Relaxed structures from a DFT study of these cases:
- Ge2H6 adsorbed on amorphous Si3N4 with 4.3 NH2 and 4.3 NH per nm²
- the reaction Ge2H6 → Ge2H5* + H* (with the H going to the surface's N, opening one of the surface's Si-N bonds) on amorphous Si3N4 with 4.3 NH2 and 4.3 NH per nm²
- the reaction N-H* + Ge2H6 → N-GeH3* + GeH4 on amorphous Si3N4 with 4.3 NH2 and 4.3 NH per nm²
- the reaction N-H* + Ge2H6 → N-GeH2(GeH3)* + H2 on amorphous Si3N4 with 4.3 NH2 and 4.3 NH per nm²

They can include metastable forms and reference structures, such as a clean host or a free molecule. Learned potentials proposed many of the starting structures, and made any amorphous part.

A slab (Ge2H34N46Si31), relaxed in r2SCAN+rVV10 with the first 39 atoms held:
113
Lattice="10.7284 0 0 0.5929 10.8538 0 0 0 27.5" pbc="T T F"
H 2.188 4.547 6
H 5.754 2.33 6.18
H 10.494 4.26 6.169
H 3.997 7.335 6.398
H 6.981 8.052 6.418
H 3.483 2.948 6.589
H 6.258 10.457 6.727
H 5.228 4.858 6.786
Si 1.007 4.578 6.898
H 1.956 8.568 7.009
H 10.335 1.802 7.178
N 3.734 6.919 7.282
Si 5.192 1.868 7.478
N 3.711 2.662 7.536
N 8.811 6.255 7.483
H 2.967 10.382 7.474
N 5.474 0.144 7.553
H 8.732 0.884 7.606
H 11.187 8.916 7.608
N 0.959 6.191 7.706
Si 7.428 7.49 7.714
N 8.138 0.096 7.828
Si 4.791 5.75 7.882
Si 2.231 7.385 7.867
N 10.335 8.554 8.019
N 1.193 3.546 8.276
Si 10.277 6.88 8.401
N 3.258 10.443 8.433
Si 10.619 2.415 8.501
N 6.178 6.616 8.522
Si 6.696 0.455 8.708
N 6.376 2.136 8.84
Si 2.89 3.427 8.774
Si 9.291 9.658 8.783
Si 8.696 4.95 8.914
N 7.897 8.588 8.904
N 9.094 3.269 8.985
N 3.942 4.813 9.137
N 2.371 7.853 9.543
Si 2.255 0.796 9.611
N 0.535 1.143 9.565
Si 3.473 9.262 9.639
Si 7.491 3.033 9.844
N 9.794 5.971 9.789
N 7.277 4.75 9.9
N 3.072 2.262 9.996
N 4.974 8.639 9.992
Si 6.623 8.93 10.009
Si 6.407 6.204 10.219
N 7.102 10.532 10.339
N 9.651 10.523 10.301
Si 3.92 5.08 10.822
N 3.397 10.564 10.809
Si 10.526 0.264 10.899
Si 2.003 7.074 11.115
N 6.94 7.64 11.147
N 4.997 6.274 11.229
N 2.307 5.342 11.285
Si 10.052 5.75 11.449
N 7.772 2.459 11.465
Si 8.435 10.294 11.483
Si 3.645 2.439 11.62
N 4.648 3.772 11.595
Si 4.781 7.949 11.634
N 0.963 9.675 11.609
N 10.527 4.109 11.807
N 0.415 7.042 11.76
N 3.078 8.022 12.145
N 4.72 1.243 12.224
N 10.457 1.353 12.277
Si 9.424 2.784 12.269
N 8.969 8.819 12.302
Si 4.326 10.701 12.277
Si 1.457 4.262 12.395
Si 10.641 8.556 12.406
Si 6.428 1.734 12.525
H 5.049 4.036 12.487
N 8.755 6.042 12.529
N 2.218 2.697 12.585
Si 7.899 7.495 12.563
N 5.224 9.288 12.693
H 6.188 9.583 12.824
N 7.267 0.272 12.854
Si 2.133 9.359 12.852
H 8.507 5.271 13.143
Si 1.249 1.406 13.233
N 2.907 10.837 13.325
H 8.178 10.848 13.769
N 6.225 2.72 13.903
N 8.988 3.256 13.881
N 0.837 8.805 13.87
N 1.542 4.98 13.963
H 4.603 5.419 13.952
N 6.99 7.447 14.008
H 6.794 3.523 14.119
H 1.125 5.895 14.067
H 6.261 8.101 14.246
H 8.453 2.588 14.422
H 5.343 2.702 14.389
H 9.825 3.476 14.413
H 0.927 8.16 14.641
H 1.284 4.378 14.735
N 0.768 1.859 14.833
H 7.414 7.031 14.823
H 10.717 1.321 15.192
H 3.696 8.538 15.442
H 1.528 1.78 15.499
Ge 4.493 5.366 15.46
H 3.776 4.091 15.903
H 5.907 5.298 16.055
H 1.873 7.115 16.332
Ge 3.388 7.317 16.305
H 3.827 7.614 17.737

A slab (Ge2H34N46Si31), relaxed in r2SCAN+rVV10 with the first 39 atoms held:
113
Lattice="10.7284 0 0 0.5929 10.8538 0 0 0 27.5" pbc="T T F"
H 2.188 4.547 6
H 5.754 2.33 6.18
H 10.494 4.26 6.169
H 3.997 7.335 6.398
H 6.981 8.052 6.418
H 3.483 2.948 6.589
H 6.258 10.457 6.727
H 5.228 4.858 6.786
Si 1.007 4.578 6.898
H 1.956 8.568 7.009
H 10.335 1.802 7.178
N 3.734 6.919 7.282
Si 5.192 1.868 7.478
N 3.711 2.662 7.536
N 8.811 6.255 7.483
H 2.967 10.382 7.474
N 5.474 0.144 7.553
H 8.732 0.884 7.606
H 11.187 8.916 7.608
N 0.959 6.191 7.706
Si 7.428 7.49 7.714
N 8.138 0.096 7.828
Si 4.791 5.75 7.882
Si 2.231 7.385 7.867
N 10.335 8.554 8.019
N 1.193 3.546 8.276
Si 10.277 6.88 8.401
N 3.258 10.443 8.433
Si 10.619 2.415 8.501
N 6.178 6.616 8.522
Si 6.696 0.455 8.708
N 6.376 2.136 8.84
Si 2.89 3.427 8.774
Si 9.291 9.658 8.783
Si 8.696 4.95 8.914
N 7.897 8.588 8.904
N 9.094 3.269 8.985
N 3.942 4.813 9.137
N 2.371 7.853 9.543
Si 2.262 0.795 9.616
N 0.54 1.138 9.56
Si 3.486 9.261 9.629
Si 7.496 3.03 9.837
N 9.802 5.961 9.786
N 7.274 4.741 9.892
N 3.074 2.263 10
N 4.98 8.627 10.003
Si 6.639 8.916 10.041
Si 6.424 6.2 10.215
N 7.102 10.531 10.343
N 9.646 10.525 10.313
Si 3.921 5.096 10.822
N 3.428 10.559 10.807
Si 10.528 0.268 10.895
Si 1.964 7.07 11.104
N 7.037 7.588 11.1
N 5.011 6.285 11.243
N 2.297 5.347 11.278
Si 10.035 5.742 11.446
N 7.788 2.458 11.457
Si 8.425 10.34 11.505
Si 3.656 2.451 11.623
N 4.642 3.79 11.59
Si 4.701 7.944 11.619
N 0.969 9.68 11.602
N 10.527 4.109 11.819
N 11.109 7.053 11.761
N 3.033 7.994 12.146
N 4.741 1.268 12.239
N 10.487 1.356 12.269
Si 9.434 2.771 12.272
Si 4.379 10.705 12.262
Si 1.459 4.264 12.394
Si 10.636 8.579 12.415
N 8.96 8.865 12.362
Si 6.451 1.771 12.539
H 5.093 4.019 12.47
N 8.724 6.02 12.509
Si 7.924 7.511 12.542
N 2.231 2.707 12.593
N 5.264 9.277 12.59
Si 2.142 9.37 12.839
N 7.388 0.388 12.895
Si 1.273 1.403 13.228
H 8.588 5.324 13.235
N 2.943 10.835 13.314
H 5.74 9.106 13.469
H 7.852 10.67 13.717
N 6.195 2.847 13.841
N 9.005 3.197 13.905
H 4.524 5.598 13.94
N 0.848 8.826 13.87
N 1.536 4.992 13.964
N 7.069 7.654 14.048
H 1.084 5.893 14.051
H 6.908 3.461 14.202
H 6.55 6.836 14.345
H 8.556 2.44 14.41
H 5.382 2.744 14.426
H 9.852 3.416 14.42
H 0.942 8.178 14.637
H 1.257 4.385 14.726
N 0.792 1.84 14.835
H 7.663 7.942 14.816
H 10.758 1.276 15.191
Ge 4.372 5.413 15.44
H 1.56 1.762 15.493
H 3.467 8.532 15.646
H 3.764 4.056 15.768
H 5.792 5.411 16.041
H 1.672 7.011 16.411
Ge 3.182 7.246 16.417
H 3.603 7.454 17.871

A slab (Ge2H34N46Si31), relaxed in r2SCAN+rVV10 with the first 39 atoms held:
113
Lattice="10.7284 0 0 0.5929 10.8538 0 0 0 27.5" pbc="T T F"
H 2.188 4.547 6
H 5.754 2.33 6.18
H 10.494 4.26 6.169
H 3.997 7.335 6.398
H 6.981 8.052 6.418
H 3.483 2.948 6.589
H 6.258 10.457 6.727
H 5.228 4.858 6.786
Si 1.007 4.578 6.898
H 1.956 8.568 7.009
H 10.335 1.802 7.178
N 3.734 6.919 7.282
Si 5.192 1.868 7.478
N 3.711 2.662 7.536
N 8.811 6.255 7.483
H 2.967 10.382 7.474
N 5.474 0.144 7.553
H 8.732 0.884 7.606
H 11.187 8.916 7.608
N 0.959 6.191 7.706
Si 7.428 7.49 7.714
N 8.138 0.096 7.828
Si 4.791 5.75 7.882
Si 2.231 7.385 7.867
N 10.335 8.554 8.019
N 1.193 3.546 8.276
Si 10.277 6.88 8.401
N 3.258 10.443 8.433
Si 10.619 2.415 8.501
N 6.178 6.616 8.522
Si 6.696 0.455 8.708
N 6.376 2.136 8.84
Si 2.89 3.427 8.774
Si 9.291 9.658 8.783
Si 8.696 4.95 8.914
N 7.897 8.588 8.904
N 9.094 3.269 8.985
N 3.942 4.813 9.137
N 2.371 7.853 9.543
Si 2.264 0.795 9.616
N 0.543 1.139 9.559
Si 3.487 9.261 9.63
Si 7.495 3.03 9.836
N 9.802 5.962 9.787
N 7.275 4.741 9.893
N 3.076 2.263 9.999
N 4.98 8.626 10
Si 6.639 8.918 10.04
Si 6.425 6.201 10.216
N 7.102 10.532 10.343
N 9.647 10.527 10.31
Si 3.92 5.096 10.823
N 3.43 10.56 10.807
Si 10.528 0.268 10.893
Si 1.965 7.07 11.103
N 7.034 7.592 11.103
N 5.012 6.284 11.244
N 2.298 5.347 11.283
Si 10.036 5.743 11.447
N 7.785 2.456 11.455
Si 8.427 10.345 11.505
Si 3.653 2.448 11.624
N 4.634 3.792 11.598
Si 4.704 7.944 11.618
N 0.97 9.682 11.604
N 10.523 4.109 11.82
N 11.11 7.053 11.76
N 3.035 7.995 12.141
N 4.74 1.269 12.243
N 10.48 1.355 12.264
Si 9.429 2.77 12.269
Si 4.378 10.705 12.265
Si 1.457 4.256 12.388
Si 10.641 8.579 12.415
N 8.967 8.869 12.356
Si 6.448 1.775 12.54
H 5.087 4.021 12.476
N 8.725 6.026 12.512
Si 7.929 7.519 12.541
N 2.222 2.698 12.585
N 5.258 9.277 12.593
Si 2.146 9.369 12.838
N 7.383 0.39 12.896
Si 1.266 1.397 13.225
H 8.587 5.33 13.237
N 2.942 10.834 13.315
H 5.789 9.123 13.445
H 7.845 10.669 13.717
N 6.194 2.861 13.835
N 8.996 3.196 13.901
N 0.856 8.819 13.871
N 1.536 4.966 13.97
H 1.142 5.897 14.041
N 7.086 7.692 14.045
H 4.545 5.84 14.116
H 6.903 3.488 14.18
H 6.467 6.943 14.331
H 8.535 2.443 14.399
H 5.363 2.792 14.4
H 9.844 3.398 14.423
H 0.963 8.157 14.625
H 1.152 4.375 14.699
N 0.758 1.824 14.825
H 7.687 7.925 14.826
H 10.713 1.258 15.155
H 1.507 1.743 15.503
H 3.56 2.821 15.567
Ge 4.095 6.044 15.556
H 2.986 7.084 15.615
H 5.29 6.615 16.339
Ge 3.454 3.969 16.57
H 2.008 4.01 17.059
H 4.346 3.628 17.765

A slab (Ge2H34N46Si31), relaxed in r2SCAN+rVV10 with the first 39 atoms held:
113
Lattice="10.7284 0 0 0.5929 10.8538 0 0 0 27.5" pbc="T T F"
H 2.188 4.547 6
H 5.754 2.33 6.18
H 10.494 4.26 6.169
H 3.997 7.335 6.398
H 6.981 8.052 6.418
H 3.483 2.948 6.589
H 6.258 10.457 6.727
H 5.228 4.858 6.786
Si 1.007 4.578 6.898
H 1.956 8.568 7.009
H 10.335 1.802 7.178
N 3.734 6.919 7.282
Si 5.192 1.868 7.478
N 3.711 2.662 7.536
N 8.811 6.255 7.483
H 2.967 10.382 7.474
N 5.474 0.144 7.553
H 8.732 0.884 7.606
H 11.187 8.916 7.608
N 0.959 6.191 7.706
Si 7.428 7.49 7.714
N 8.138 0.096 7.828
Si 4.791 5.75 7.882
Si 2.231 7.385 7.867
N 10.335 8.554 8.019
N 1.193 3.546 8.276
Si 10.277 6.88 8.401
N 3.258 10.443 8.433
Si 10.619 2.415 8.501
N 6.178 6.616 8.522
Si 6.696 0.455 8.708
N 6.376 2.136 8.84
Si 2.89 3.427 8.774
Si 9.291 9.658 8.783
Si 8.696 4.95 8.914
N 7.897 8.588 8.904
N 9.094 3.269 8.985
N 3.942 4.813 9.137
N 2.371 7.853 9.543
Si 2.262 0.795 9.616
N 0.54 1.138 9.561
Si 3.485 9.261 9.629
Si 7.496 3.029 9.837
N 9.8 5.963 9.787
N 7.275 4.741 9.894
N 3.076 2.262 9.999
N 4.98 8.626 9.998
Si 6.638 8.918 10.039
Si 6.424 6.2 10.215
N 7.103 10.531 10.344
N 9.647 10.522 10.313
Si 3.92 5.096 10.824
N 3.427 10.559 10.807
Si 10.528 0.266 10.896
Si 1.965 7.069 11.103
N 7.034 7.591 11.1
N 5.011 6.285 11.245
N 2.296 5.346 11.277
Si 10.036 5.742 11.448
N 7.788 2.455 11.455
Si 8.427 10.338 11.508
Si 3.655 2.45 11.623
N 4.638 3.792 11.595
Si 4.703 7.945 11.615
N 0.967 9.68 11.609
N 10.523 4.107 11.813
N 11.111 7.052 11.76
N 3.035 7.995 12.141
N 4.741 1.268 12.239
N 10.485 1.354 12.269
Si 9.434 2.769 12.269
Si 4.378 10.706 12.262
Si 1.456 4.259 12.387
Si 10.64 8.575 12.421
N 8.964 8.863 12.365
Si 6.451 1.771 12.538
H 5.091 4.017 12.476
N 8.733 6.028 12.52
Si 7.922 7.513 12.541
N 2.226 2.703 12.586
N 5.26 9.278 12.588
Si 2.146 9.368 12.839
N 7.385 0.386 12.897
Si 1.272 1.401 13.228
H 8.565 5.32 13.226
N 2.943 10.834 13.315
H 5.786 9.129 13.443
H 7.85 10.665 13.718
N 6.194 2.863 13.829
N 9.005 3.195 13.901
N 0.86 8.814 13.875
N 1.531 4.979 13.959
H 1.119 5.898 14.047
N 7.039 7.66 14.029
H 4.465 5.797 14.129
H 6.928 3.444 14.204
H 6.353 6.939 14.22
H 8.579 2.431 14.415
H 5.403 2.73 14.438
H 9.846 3.446 14.413
H 0.97 8.149 14.627
H 1.232 4.379 14.719
N 0.792 1.841 14.834
H 7.626 7.762 14.848
H 10.754 1.282 15.191
H 1.559 1.76 15.492
H 3.759 3.867 15.557
Ge 4.207 5.324 15.552
H 7.424 4.821 16.137
H 3.151 6.193 16.221
Ge 6.239 5.468 16.857
H 6.624 6.921 17.139
H 6.075 4.768 18.204

A slab (Ge2H34N46Si31), relaxed in r2SCAN+rVV10 with the first 39 atoms held:
113
Lattice="10.7284 0 0 0.5929 10.8538 0 0 0 27.5" pbc="T T F"
H 2.188 4.547 6
H 5.754 2.33 6.18
H 10.494 4.26 6.169
H 3.997 7.335 6.398
H 6.981 8.052 6.418
H 3.483 2.948 6.589
H 6.258 10.457 6.727
H 5.228 4.858 6.786
Si 1.007 4.578 6.898
H 1.956 8.568 7.009
H 10.335 1.802 7.178
N 3.734 6.919 7.282
Si 5.192 1.868 7.478
N 3.711 2.662 7.536
N 8.811 6.255 7.483
H 2.967 10.382 7.474
N 5.474 0.144 7.553
H 8.732 0.884 7.606
H 11.187 8.916 7.608
N 0.959 6.191 7.706
Si 7.428 7.49 7.714
N 8.138 0.096 7.828
Si 4.791 5.75 7.882
Si 2.231 7.385 7.867
N 10.335 8.554 8.019
N 1.193 3.546 8.276
Si 10.277 6.88 8.401
N 3.258 10.443 8.433
Si 10.619 2.415 8.501
N 6.178 6.616 8.522
Si 6.696 0.455 8.708
N 6.376 2.136 8.84
Si 2.89 3.427 8.774
Si 9.291 9.658 8.783
Si 8.696 4.95 8.914
N 7.897 8.588 8.904
N 9.094 3.269 8.985
N 3.942 4.813 9.137
N 2.371 7.853 9.543
Si 2.26 0.795 9.615
N 0.538 1.137 9.561
Si 3.484 9.261 9.629
Si 7.497 3.029 9.837
N 9.803 5.959 9.788
N 7.273 4.74 9.891
N 3.076 2.261 9.997
N 4.978 8.626 9.998
Si 6.638 8.916 10.039
Si 6.424 6.198 10.215
N 7.1 10.53 10.344
N 9.644 10.518 10.316
Si 3.915 5.098 10.822
N 3.424 10.559 10.809
Si 10.524 0.267 10.897
Si 1.96 7.069 11.099
N 7.037 7.588 11.097
N 5.012 6.283 11.247
N 2.289 5.347 11.264
N 7.79 2.461 11.457
Si 10.04 5.742 11.451
Si 8.422 10.34 11.51
Si 3.652 2.448 11.622
N 4.628 3.794 11.597
Si 4.698 7.943 11.613
N 0.965 9.683 11.61
N 10.532 4.113 11.836
N 11.107 7.058 11.757
N 3.032 7.992 12.14
N 4.742 1.269 12.238
N 10.479 1.353 12.269
Si 9.435 2.774 12.276
Si 4.382 10.705 12.258
Si 1.471 4.263 12.399
Si 10.632 8.579 12.419
N 8.954 8.865 12.376
Si 6.45 1.779 12.541
H 5.079 4.024 12.476
N 8.728 6.024 12.514
Si 7.917 7.507 12.542
N 2.222 2.691 12.582
N 5.263 9.275 12.582
Si 2.144 9.363 12.838
N 7.388 0.395 12.896
Si 1.268 1.397 13.226
H 8.586 5.324 13.234
N 2.948 10.827 13.321
H 5.771 9.118 13.446
H 7.86 10.68 13.722
N 6.194 2.876 13.827
N 9.005 3.197 13.909
N 0.853 8.816 13.873
N 1.629 4.983 13.953
N 7.026 7.632 14.033
H 1.342 5.944 14.065
H 6.919 3.479 14.182
H 6.379 6.88 14.24
H 8.563 2.437 14.416
H 5.374 2.8 14.407
H 9.852 3.426 14.422
H 0.951 8.156 14.63
N 0.777 1.822 14.832
H 1.383 4.421 14.756
H 7.612 7.782 14.845
H 6.098 10.812 15.069
H 10.732 1.263 15.175
H 3.617 8.357 15.212
H 1.534 1.741 15.501
H 3.782 1.567 15.785
Ge 4.487 0.265 16.16
Ge 3.551 9.289 16.417
H 2.123 9.788 16.591
H 5.261 0.516 17.455
H 3.933 8.483 17.661

A slab (Ge2H34N46Si31), relaxed in r2SCAN+rVV10 with the first 39 atoms held:
113
Lattice="10.7284 0 0 0.5929 10.8538 0 0 0 27.5" pbc="T T F"
H 2.188 4.547 6
H 5.754 2.33 6.18
H 10.494 4.26 6.169
H 3.997 7.335 6.398
H 6.981 8.052 6.418
H 3.483 2.948 6.589
H 6.258 10.457 6.727
H 5.228 4.858 6.786
Si 1.007 4.578 6.898
H 1.956 8.568 7.009
H 10.335 1.802 7.178
N 3.734 6.919 7.282
Si 5.192 1.868 7.478
N 3.711 2.662 7.536
N 8.811 6.255 7.483
H 2.967 10.382 7.474
N 5.474 0.144 7.553
H 8.732 0.884 7.606
H 11.187 8.916 7.608
N 0.959 6.191 7.706
Si 7.428 7.49 7.714
N 8.138 0.096 7.828
Si 4.791 5.75 7.882
Si 2.231 7.385 7.867
N 10.335 8.554 8.019
N 1.193 3.546 8.276
Si 10.277 6.88 8.401
N 3.258 10.443 8.433
Si 10.619 2.415 8.501
N 6.178 6.616 8.522
Si 6.696 0.455 8.708
N 6.376 2.136 8.84
Si 2.89 3.427 8.774
Si 9.291 9.658 8.783
Si 8.696 4.95 8.914
N 7.897 8.588 8.904
N 9.094 3.269 8.985
N 3.942 4.813 9.137
N 2.371 7.853 9.543
Si 2.26 0.795 9.615
N 0.538 1.136 9.561
Si 3.484 9.261 9.628
Si 7.497 3.029 9.838
N 9.803 5.959 9.788
N 7.274 4.74 9.891
N 3.075 2.261 9.997
N 4.979 8.625 9.994
Si 6.638 8.917 10.038
Si 6.423 6.198 10.215
N 7.101 10.53 10.344
N 9.645 10.518 10.316
Si 3.915 5.099 10.822
N 3.424 10.559 10.808
Si 10.524 0.268 10.898
Si 1.96 7.069 11.099
N 7.036 7.589 11.098
N 5.012 6.283 11.246
N 2.289 5.347 11.264
N 7.789 2.461 11.458
Si 10.04 5.743 11.452
Si 8.423 10.339 11.51
Si 3.652 2.448 11.621
N 4.628 3.794 11.597
Si 4.699 7.943 11.609
N 0.965 9.683 11.612
N 10.531 4.114 11.836
N 11.107 7.058 11.759
N 3.033 7.994 12.137
N 4.743 1.269 12.234
N 10.48 1.353 12.271
Si 9.435 2.774 12.277
Si 4.382 10.705 12.258
Si 1.471 4.263 12.399
Si 10.634 8.578 12.423
N 8.956 8.864 12.377
Si 6.449 1.778 12.541
H 5.077 4.024 12.477
N 8.729 6.026 12.518
Si 7.917 7.509 12.542
N 2.223 2.692 12.583
N 5.265 9.276 12.576
Si 2.146 9.365 12.838
N 7.386 0.393 12.897
Si 1.269 1.397 13.228
H 8.579 5.322 13.231
N 2.95 10.827 13.321
H 5.788 9.124 13.432
H 7.858 10.677 13.722
N 6.189 2.872 13.83
N 9.004 3.197 13.911
N 0.858 8.816 13.876
N 1.627 4.982 13.954
N 7.025 7.638 14.035
H 1.325 5.939 14.068
H 6.916 3.47 14.19
H 6.364 6.895 14.231
H 8.566 2.435 14.419
H 5.376 2.783 14.415
H 9.85 3.431 14.423
H 0.959 8.158 14.634
N 0.781 1.822 14.834
H 1.387 4.416 14.756
H 7.62 7.752 14.847
H 3.733 8.061 14.906
H 5.324 0.046 14.958
H 10.736 1.266 15.178
H 1.54 1.735 15.5
Ge 5.076 10.767 16.221
H 3.539 1.11 16.283
Ge 3.9 8.675 16.289
H 2.523 8.865 16.918
H 4.68 7.689 17.16
H 5.429 0.017 17.419

A slab (Ge2H34N46Si31), relaxed in r2SCAN+rVV10 with the first 39 atoms held:
113
Lattice="10.7284 0 0 0.5929 10.8538 0 0 0 27.5" pbc="T T F"
H 2.188 4.547 6
H 5.754 2.33 6.18
H 10.494 4.26 6.169
H 3.997 7.335 6.398
H 6.981 8.052 6.418
H 3.483 2.948 6.589
H 6.258 10.457 6.727
H 5.228 4.858 6.786
Si 1.007 4.578 6.898
H 1.956 8.568 7.009
H 10.335 1.802 7.178
N 3.734 6.919 7.282
Si 5.192 1.868 7.478
N 3.711 2.662 7.536
N 8.811 6.255 7.483
H 2.967 10.382 7.474
N 5.474 0.144 7.553
H 8.732 0.884 7.606
H 11.187 8.916 7.608
N 0.959 6.191 7.706
Si 7.428 7.49 7.714
N 8.138 0.096 7.828
Si 4.791 5.75 7.882
Si 2.231 7.385 7.867
N 10.335 8.554 8.019
N 1.193 3.546 8.275
Si 10.277 6.88 8.401
N 3.258 10.443 8.433
Si 10.619 2.415 8.501
N 6.178 6.616 8.522
Si 6.696 0.455 8.708
N 6.376 2.136 8.839
Si 2.89 3.427 8.774
Si 9.291 9.658 8.783
Si 8.696 4.95 8.914
N 7.897 8.588 8.904
N 9.094 3.269 8.985
N 3.942 4.813 9.137
N 2.371 7.853 9.543
Si 2.22 0.793 9.614
N 0.509 1.109 9.605
Si 3.472 9.264 9.623
Si 7.499 3.034 9.828
N 9.806 5.955 9.779
N 7.266 4.74 9.876
N 3.06 2.254 9.989
N 4.978 8.675 10.004
Si 6.644 8.923 10.032
Si 6.414 6.196 10.21
N 7.145 10.533 10.333
N 9.734 10.395 10.38
Si 3.901 5.129 10.815
N 3.331 10.539 10.815
Si 10.559 0.205 11.052
Si 1.935 7.118 11.112
N 7.007 7.591 11.082
N 4.996 6.309 11.233
N 2.287 5.401 11.28
N 7.81 2.469 11.442
Si 10.018 5.768 11.444
Si 8.431 10.313 11.524
Si 3.66 2.485 11.595
N 4.637 3.827 11.566
Si 4.703 7.967 11.609
N 11.071 7.109 11.719
N 10.528 4.152 11.852
N 3.024 8.022 12.132
N 4.771 1.294 12.151
N 0.845 9.702 12.209
Si 4.381 10.757 12.214
N 10.517 1.421 12.288
Si 9.443 2.806 12.273
H 5.099 4.033 12.448
Si 1.456 4.323 12.389
N 8.833 8.861 12.409
Si 6.467 1.795 12.506
N 8.658 6 12.453
N 2.252 2.782 12.57
Si 7.837 7.48 12.552
Si 10.477 8.443 12.627
N 5.237 9.315 12.586
N 7.405 0.42 12.89
Si 2.309 9.367 13.068
Si 1.314 1.488 13.226
H 8.631 5.371 13.248
N 2.419 0.126 13.277
H 5.643 9.147 13.5
H 7.808 10.69 13.693
N 6.176 2.899 13.784
N 8.993 3.209 13.907
N 1.453 5.132 13.929
N 6.901 7.501 14.014
H 2.29 5.688 14.069
H 6.922 3.455 14.174
H 6.33 6.683 14.192
N 10.606 7.895 14.241
H 8.582 2.431 14.41
H 5.397 2.745 14.405
H 9.819 3.487 14.428
H 11.015 6.984 14.421
H 1.365 4.5 14.717
N 0.832 1.924 14.832
H 7.452 7.687 14.843
H 10.298 8.385 15.063
H 10.747 1.433 15.179
Ge 2.545 8.941 15.404
H 1.574 1.81 15.513
H 3.924 9.525 15.796
H 3.468 5.834 16.119
H 1.545 9.85 16.148
Ge 2.506 6.891 16.678
H 1.131 6.228 16.775
H 2.974 7.179 18.107

A slab (GeH30N46Si31), relaxed in r2SCAN+rVV10 with the first 39 atoms held:
108
Lattice="10.7284 0 0 0.5929 10.8538 0 0 0 27.5" pbc="T T F"
H 2.188 4.547 6
H 5.754 2.33 6.18
H 10.494 4.261 6.169
H 3.997 7.335 6.398
H 6.981 8.052 6.417
H 3.483 2.948 6.589
H 6.258 10.457 6.727
H 5.228 4.859 6.786
Si 1.007 4.577 6.898
H 1.956 8.568 7.009
H 10.335 1.802 7.178
N 3.734 6.919 7.282
Si 5.192 1.868 7.478
N 3.711 2.662 7.536
N 8.811 6.255 7.483
H 2.967 10.382 7.474
N 5.474 0.144 7.553
H 8.732 0.884 7.605
H 11.187 8.916 7.608
N 0.959 6.191 7.706
Si 7.428 7.49 7.714
N 8.138 0.096 7.828
Si 4.791 5.75 7.882
Si 2.231 7.385 7.867
N 10.335 8.554 8.019
N 1.193 3.546 8.275
Si 10.277 6.88 8.401
N 3.258 10.443 8.433
Si 10.619 2.415 8.501
N 6.178 6.616 8.522
Si 6.697 0.455 8.707
N 6.376 2.136 8.839
Si 2.889 3.427 8.774
Si 9.291 9.658 8.783
Si 8.696 4.95 8.914
N 7.897 8.588 8.904
N 9.094 3.269 8.985
N 3.942 4.813 9.137
N 2.371 7.853 9.543
Si 2.265 0.797 9.615
N 0.542 1.135 9.552
Si 3.484 9.262 9.631
Si 7.498 3.028 9.838
N 9.794 5.968 9.783
N 7.276 4.74 9.896
N 3.076 2.264 10.002
N 4.979 8.626 10
Si 6.638 8.918 10.04
Si 6.424 6.2 10.216
N 7.101 10.532 10.345
N 9.645 10.521 10.315
Si 3.92 5.091 10.827
N 3.431 10.563 10.809
Si 10.535 0.259 10.887
Si 1.963 7.062 11.1
N 7.039 7.59 11.099
N 5.013 6.282 11.248
N 2.295 5.337 11.284
Si 10.029 5.747 11.439
N 7.793 2.455 11.457
Si 8.425 10.345 11.51
Si 3.645 2.449 11.633
N 4.63 3.789 11.607
Si 4.698 7.943 11.615
N 0.98 9.66 11.569
N 11.105 7.053 11.746
N 10.51 4.112 11.787
N 3.033 7.986 12.142
N 4.736 1.272 12.258
N 10.494 1.348 12.256
Si 9.447 2.757 12.265
Si 4.377 10.704 12.267
Si 1.426 4.241 12.38
Si 10.636 8.579 12.399
N 8.961 8.869 12.378
Si 6.454 1.776 12.546
H 5.105 4.008 12.479
N 8.732 6.033 12.519
Si 7.918 7.517 12.546
N 2.209 2.696 12.59
N 5.261 9.275 12.587
Si 2.138 9.358 12.83
N 7.386 0.39 12.901
H 8.537 5.32 13.209
Si 1.267 1.374 13.257
N 2.938 10.811 13.323
H 5.764 9.12 13.454
H 7.877 10.68 13.732
N 6.231 2.903 13.819
N 9.099 3.186 13.918
N 0.86 8.771 13.855
N 1.299 4.857 14
N 7.036 7.647 14.039
H 1.025 5.83 14.083
H 7.061 3.344 14.197
H 6.377 6.907 14.247
H 9.852 3.756 14.297
H 8.935 2.399 14.535
H 5.522 2.706 14.509
H 2.119 4.703 14.573
H 7.628 7.784 14.849
N 0.824 1.545 14.907
H 0.469 2.428 15.239
H 1.529 1.195 15.54
Ge 0.481 8.768 15.625
H 9.923 9.562 15.875
H 10.975 7.331 16.117
H 1.646 9.376 16.395
